Relaxed structures from a DFT study of the aqueous cleavage of the Si-N bond of Si(NH2)(OH)2-NHSiH3 (a cluster model of silicon nitride) by F⁻; 3 further explicit waters

They can include metastable forms and fragments. Learned potentials proposed many of the starting structures.

The reactants' complex (1 F, 14 H, 2 N, 5 O and 2 Si atoms, charge -1, singlet), relaxed in B3LYP-D4 in a continuum of water:
24
pbc="F F F"
N 1.367 -0.09 0.139
Si -0.065 -1.023 0.414
O -1.025 -0.918 -0.906
O -0.82 -0.435 1.753
N 0.337 -2.667 0.697
Si 1.893 -3.421 0.709
F -2.538 1.115 -1.181
O -0.847 2.669 -2.375
O 0.661 2.695 -0.015
O -1.816 2.033 1.169
H 2.055 -0.052 0.893
H 1.857 -0.236 -0.745
H -1.625 -0.116 -1.023
H -1.217 0.471 1.651
H -0.447 -3.299 0.872
H 2.797 -2.83 1.731
H 2.591 -3.302 -0.599
H 1.697 -4.859 1.016
H -1.553 2.094 -1.96
H -1.29 3.504 -2.587
H 0.206 2.771 -0.885
H 0.934 1.744 0.031
H -2.2 1.734 0.301
H -0.952 2.418 0.898

The products' complex (1 F, 14 H, 2 N, 5 O and 2 Si atoms, charge -1, singlet), relaxed in B3LYP-D4 in a continuum of water:
24
pbc="F F F"
N 0.331 -0.938 -2.443
Si -0.335 0.532 -1.818
O -1.566 0.267 -0.864
O 0.911 1.423 -1.22
N 1.968 0.244 1.053
Si 1.172 0.831 2.487
F -0.803 1.476 -3.08
O 0.941 -2.445 -0.068
O -2.482 2.259 0.614
O -1.592 -1.701 0.867
H 1.15 -0.853 -3.047
H 1.746 -0.724 0.784
H 2.984 0.36 1.034
H 1.334 1.053 -0.391
H -2.138 1.515 0.033
H 1.577 2.244 2.684
H 1.502 0.077 3.728
H -0.289 0.745 2.269
H 0.827 -1.965 -0.927
H 0.066 -2.312 0.361
H -3.08 2.761 0.041
H -0.325 -1.591 -2.875
H -1.607 -0.949 0.192
H -2.292 -2.308 0.587

An intermediate (1 F, 14 H, 2 N, 5 O and 2 Si atoms, charge -1, singlet), relaxed in B3LYP-D4 in a continuum of water:
24
pbc="F F F"
N 0.983 0.568 -0.926
Si 0.37 -0.346 0.443
O -0.863 -1.502 0.189
O -0.832 0.911 0.747
N 1.069 -0.273 2.043
Si 2.368 -1.221 2.648
F 1.552 -1.625 0.059
O -0.905 0.786 -3.005
O -2.088 2.446 -1.069
O -2.573 -1.23 -1.97
H 0.919 1.581 -0.843
H 1.918 0.318 -1.242
H -0.496 -2.387 0.048
H -1.487 0.663 1.413
H 0.692 0.43 2.675
H 2.604 -0.795 4.058
H 2.094 -2.683 2.681
H 3.657 -1.038 1.925
H -1.4 1.484 -2.522
H -0.176 0.585 -2.355
H -1.612 1.895 -0.386
H -1.708 3.333 -0.985
H -2.061 -0.553 -2.467
H -2.026 -1.348 -1.159

An intermediate (1 F, 14 H, 2 N, 5 O and 2 Si atoms, charge -1, singlet), relaxed in B3LYP-D4 in a continuum of water:
24
pbc="F F F"
N -0.309 2.283 0.691
Si 0.863 1.538 -0.352
O 0.878 1.775 -2.016
O 1.815 0.34 0.257
N -0.593 0.12 -0.81
Si -0.19 -1.017 -2.134
F 2.024 2.755 -0.072
O -0.406 0.314 2.885
O -1.748 -2.833 1.074
O 0.569 -1.651 1.316
H -1.766 -3.207 0.181
H -0.101 3.227 1.012
H 1.516 2.444 -2.304
H 1.36 -0.487 0.65
H -0.782 -0.404 0.052
H -0.929 -2.281 -1.905
H -0.637 -0.408 -3.403
H 1.259 -1.285 -2.143
H -1.466 0.609 -1.037
H -0.365 1.056 2.239
H -1.305 2.198 0.503
H -0.041 -0.46 2.366
H -0.832 -2.403 1.156
H 1.184 -2.225 1.794

An intermediate (1 F, 14 H, 2 N, 5 O and 2 Si atoms, charge -1, singlet), relaxed in B3LYP-D4 in a continuum of water:
24
pbc="F F F"
N 0.952 -1.303 -2.053
Si 0.298 0.028 -1.161
O -0.877 -0.138 -0.065
O 1.153 1.488 -1.159
N 1.757 -0.472 0.343
Si 2.019 0.772 1.59
F -0.678 0.52 -2.492
O -0.636 -1.299 2.247
O -2.113 2.049 0.701
O -3.106 -1.288 -0.837
H 1.436 -2.075 -1.605
H 1.443 -1.351 0.764
H 2.639 -0.684 -0.135
H 0.793 2.127 -1.79
H -1.634 1.217 0.391
H 3.106 1.657 1.12
H 2.445 0.116 2.851
H 0.784 1.536 1.839
H -0.734 -0.837 1.349
H -0.914 -0.64 2.898
H -3.015 1.951 0.362
H 0.447 -1.621 -2.876
H -2.24 -0.836 -0.578
H -3.326 -0.918 -1.703

An intermediate (1 F, 14 H, 2 N, 5 O and 2 Si atoms, charge -1, singlet), relaxed in B3LYP-D4 in a continuum of water:
24
pbc="F F F"
N 1.982 -0.737 0.081
Si 0.22 0.012 0.797
O 0.129 1.019 -0.466
O 1.168 0.47 2.123
N -0.441 -1.601 0.729
Si -2.022 -2.066 1.226
F -1.232 0.553 1.601
O 0.319 -0.069 -2.85
O 2.205 2.54 -0.987
O -2.07 2.369 -0.831
H 2.411 -1.452 0.676
H 2.664 0.02 -0.014
H -1.223 1.837 -0.659
H 0.643 0.889 2.82
H 0.111 -2.344 0.306
H -3.119 -1.351 0.519
H -2.169 -3.515 0.909
H -2.271 -1.912 2.685
H 0.22 0.335 -1.93
H -0.577 -0.335 -3.101
H 2.411 2.368 -1.917
H 1.87 -1.142 -0.852
H -2.638 2.159 -0.076
H 1.408 1.953 -0.789

A reactant or product on its own (8 H, 2 N, 2 O and 2 Si atoms, singlet), relaxed in B3LYP-D4 in a continuum of water:
14
pbc="F F F"
N 1.125 -1.254 0.279
Si 0.935 0.319 -0.343
O 1.594 0.679 -1.817
O 1.819 1.352 0.594
N -0.753 0.6 -0.397
Si -1.995 -0.1 0.591
H 2.022 -1.561 0.65
H 0.606 -2.039 -0.111
H 1.221 0.232 -2.591
H 1.634 1.355 1.545
H -1.071 1.319 -1.048
H -1.664 -0.005 2.036
H -2.218 -1.538 0.284
H -3.253 0.641 0.328
